Relaxed structures: Ba2MgMoO6

In Ba2MgMoO6, one O atom in 24 was replaced by S or Cl. All runs used one cell of 40 atoms, in which the atoms and the lattice relaxed.

S substituting for O in Ba2MgMoO6 (Fm-3m), 1 in 24, relaxed in r2SCAN (VASP):
{"group": "P4mm", "cell": {"a": 8.092, "c": 8.402}, "sites": [["Ba", "4d", 0.2415, 0.2415, 0.2498], ["Ba", "4d", 0.2463, 0.2463, 0.753], ["Mg", "1a", 0, 0, 0.9986], ["Mg", "1b", 0.5, 0.5, 0.9734], ["Mg", "2c", 0, 0.5, 0.5089], ["Mo", "1a", 0, 0, 0.5022], ["Mo", "1b", 0.5, 0.5, 0.5239], ["Mo", "2c", 0, 0.5, 0.9977], ["O", "1a", 0, 0, 0.2685], ["O", "1a", 0, 0, 0.734], ["O", "1b", 0.5, 0.5, 0.7451], ["O", "2c", 0, 0.5, 0.2301], ["O", "2c", 0, 0.5, 0.7627], ["O", "4e", 0, 0.2383, 0.4999], ["O", "4e", 0, 0.2593, 0.0008], ["O", "4f", 0.2352, 0.5, 0.9851], ["O", "4f", 0.2621, 0.5, 0.5141], ["S", "1b", 0.5, 0.5, 0.2449]]}

S substituting for O in Ba2MgMoO6 (Fm-3m), 1 in 24, relaxed in PBEsol (VASP):
{"group": "P4mm", "cell": {"a": 8.046, "c": 8.341}, "sites": [["Ba", "4d", 0.2415, 0.2415, 0.2496], ["Ba", "4d", 0.2465, 0.2465, 0.7527], ["Mg", "1a", 0, 0, 0.9986], ["Mg", "1b", 0.5, 0.5, 0.9738], ["Mg", "2c", 0, 0.5, 0.5058], ["Mo", "1a", 0, 0, 0.5019], ["Mo", "1b", 0.5, 0.5, 0.5234], ["Mo", "2c", 0, 0.5, 0.998], ["O", "1a", 0, 0, 0.2673], ["O", "1a", 0, 0, 0.735], ["O", "1b", 0.5, 0.5, 0.7455], ["O", "2c", 0, 0.5, 0.2322], ["O", "2c", 0, 0.5, 0.7627], ["O", "4e", 0, 0.2388, 0.4995], ["O", "4e", 0, 0.259, 0.0014], ["O", "4f", 0.2361, 0.5, 0.9857], ["O", "4f", 0.2614, 0.5, 0.514], ["S", "1b", 0.5, 0.5, 0.2452]]}

Cl substituting for O in Ba2MgMoO6 (Fm-3m), 1 in 24, spin-polarized, relaxed in r2SCAN (VASP):
{"group": "P4mm", "cell": {"a": 8.09, "c": 8.378}, "sites": [["Ba", "4d", 0.2387, 0.2387, 0.2499], ["Ba", "4d", 0.2441, 0.2441, 0.754], ["Cl", "1b", 0.5, 0.5, 0.2413], ["Mg", "1a", 0, 0, 0.9992], ["Mg", "1b", 0.5, 0.5, 0.9728], ["Mg", "2c", 0, 0.5, 0.5033], ["Mo", "1a", 0, 0, 0.5033], ["Mo", "1b", 0.5, 0.5, 0.5313], ["Mo", "2c", 0, 0.5, 0.9982], ["O", "1a", 0, 0, 0.2644], ["O", "1a", 0, 0, 0.7369], ["O", "1b", 0.5, 0.5, 0.7472], ["O", "2c", 0, 0.5, 0.2331], ["O", "2c", 0, 0.5, 0.763], ["O", "4e", 0, 0.2397, 0.5001], ["O", "4e", 0, 0.2587, 0.0006], ["O", "4f", 0.2379, 0.5, 0.9909], ["O", "4f", 0.2641, 0.5, 0.5067]]}

Cl substituting for O in Ba2MgMoO6 (Fm-3m), 1 in 24, spin-polarized, relaxed in PBEsol (VASP):
{"group": "P4mm", "cell": {"a": 8.045, "c": 8.32}, "sites": [["Ba", "4d", 0.2387, 0.2387, 0.2496], ["Ba", "4d", 0.2441, 0.2441, 0.7541], ["Cl", "1b", 0.5, 0.5, 0.2427], ["Mg", "1a", 0, 0, 0.9993], ["Mg", "1b", 0.5, 0.5, 0.9737], ["Mg", "2c", 0, 0.5, 0.5019], ["Mo", "1a", 0, 0, 0.503], ["Mo", "1b", 0.5, 0.5, 0.5309], ["Mo", "2c", 0, 0.5, 0.9984], ["O", "1a", 0, 0, 0.2638], ["O", "1a", 0, 0, 0.7373], ["O", "1b", 0.5, 0.5, 0.7476], ["O", "2c", 0, 0.5, 0.2342], ["O", "2c", 0, 0.5, 0.7627], ["O", "4e", 0, 0.2401, 0.4997], ["O", "4e", 0, 0.2583, 0.0008], ["O", "4f", 0.2387, 0.5, 0.9913], ["O", "4f", 0.2635, 0.5, 0.5063]]}
